Relaxed point defects in ScY3O6 (Ia-3)

Each is one defect in a periodic cell, named by the atoms that it adds and removes. Nearby atoms may have rearranged, and its site needn't be the most stable one. Unless it was free, the lattice is the bulk crystal's, which may come from another functional.

One Sc vacancy (O48Sc7Y24, net moment 1 μB), relaxed in r2SCAN:
79
Lattice="0 0 -10.4207 0 10.4207 0 10.4207 10.4207 -10.4207" pbc="T T T"
O 9.266 12.028 -19.567
O 9.166 16.867 -19.15
Y 10.029 10.374 -18.275
Sc 7.851 13.026 -18.253
Sc 7.843 18.214 -18.22
O 9.057 14.433 -17.248
O 9.256 19.187 -16.895
O 8.908 11.651 -16.803
O 6.882 16.912 -16.801
Y 10.383 13.086 -15.892
Y 7.857 10.047 -15.622
Y 7.796 15.268 -15.631
Y 5.296 13.087 -15.15
Y 10.412 18.205 -15.243
O 6.895 11.694 -14.433
O 8.767 16.881 -14.429
O 4.048 6.88 -14.323
O 6.439 8.774 -14.335
O 9.187 13.982 -14.333
O 4.012 11.555 -14.124
O 9.152 9.2 -13.967
O 6.474 14.431 -13.966
Y 4.818 5.205 -12.999
Sc 2.611 7.772 -12.983
Y 5.618 10.398 -13.002
Sc 7.839 13.007 -12.977
Y 10.057 15.622 -13.029
Sc 7.829 18.214 -13
O 3.959 9.208 -12.09
O 9.131 11.593 -12.069
O 6.506 16.78 -12.051
O 3.988 13.921 -11.771
O 6.425 12.068 -11.698
O 9.262 17.269 -11.673
O 3.542 6.474 -11.624
O 6.869 9.125 -11.586
O 1.653 11.683 -11.618
O 8.766 14.346 -11.633
Y 5.224 7.755 -10.8
Y 2.562 4.845 -10.397
Y 2.648 10.057 -10.441
Y 7.82 10.796 -10.408
Y 7.877 15.986 -10.379
Y 5.214 13.069 -10.056
Y 0.042 7.809 -10.026
O 0.866 3.918 -9.353
O 3.87 11.511 -9.428
O 1.697 6.565 -9.179
O 4.058 8.691 -9.155
O 8.81 9.159 -9.22
O 6.979 14.344 -9.175
O 4.153 4.316 -9.099
O 6.46 6.878 -9.142
O 1.319 9.297 -8.746
O 6.553 11.61 -8.725
Y 4.915 10.287 -7.971
Y 0.356 5.216 -7.753
Sc 2.615 7.786 -7.811
Y 5.589 15.648 -7.841
O 2.69 12.108 -6.988
O 6.536 9.225 -6.851
O 3.968 6.436 -6.823
O 1.468 11.572 -6.834
O 1.259 6.986 -6.459
O 6.297 13.906 -6.477
O 3.692 9.27 -6.388
O 1.321 4.154 -6.075
Y 5.252 7.821 -5.557
Y 2.606 5.609 -5.189
Y 2.616 10.622 -5.04
O 1.186 1.549 -3.954
O 3.605 3.927 -4.05
O 1.625 9.097 -3.973
O 1.28 6.414 -3.526
Sc 2.582 2.628 -2.595
Y 0.344 10.392 -2.557
O 1.278 3.958 -1.774
O 1.198 8.762 -1.256
Y 0.004 2.622 -0.369
